Relaxed crystal structures

Ba3Sc2Cr2As2O5 (I4/mmm), relaxed in r2SCAN:
{"group": "I4/mmm", "cell": {"a": 4.157, "c": 29.085}, "sites": [["Ba", "2a", 0, 0, 0], ["Ba", "4e", 0, 0, 0.1365], ["Sc", "4e", 0, 0, 0.4319], ["Cr", "4d", 0, 0.5, 0.25], ["As", "4e", 0, 0, 0.3014], ["O", "2b", 0, 0, 0.5], ["O", "8g", 0, 0.5, 0.0777]]}

KLaCrOsO6 (F-43m), relaxed in r2SCAN:
{"group": "F-43m", "cell": {"a": 7.783}, "sites": [["K", "4c", 0.25, 0.25, 0.25], ["La", "4d", 0.75, 0.75, 0.75], ["Cr", "4a", 0, 0, 0], ["Os", "4b", 0.5, 0.5, 0.5], ["O", "24f", 0.2498, 0, 0]]}

KLaCrRuO6 (F-43m), relaxed in r2SCAN:
{"group": "F-43m", "cell": {"a": 7.751}, "sites": [["K", "4c", 0.25, 0.25, 0.25], ["La", "4d", 0.75, 0.75, 0.75], ["Cr", "4a", 0, 0, 0], ["Ru", "4b", 0.5, 0.5, 0.5], ["O", "24f", 0.2497, 0, 0]]}

BaLaCrTcO6 (F-43m), relaxed in r2SCAN:
{"group": "F-43m", "cell": {"a": 7.916}, "sites": [["Ba", "4c", 0.25, 0.25, 0.25], ["La", "4d", 0.75, 0.75, 0.75], ["Cr", "4a", 0, 0, 0], ["Tc", "4b", 0.5, 0.5, 0.5], ["O", "24f", 0.2478, 0, 0]]}

BaSrCrRuO6 (F-43m), relaxed in PBE:
{"group": "F-43m", "cell": {"a": 7.893}, "sites": [["Ba", "4c", 0.25, 0.25, 0.25], ["Sr", "4d", 0.75, 0.75, 0.75], ["Cr", "4a", 0, 0, 0], ["Ru", "4b", 0.5, 0.5, 0.5], ["O", "24f", 0.2484, 0, 0]]}
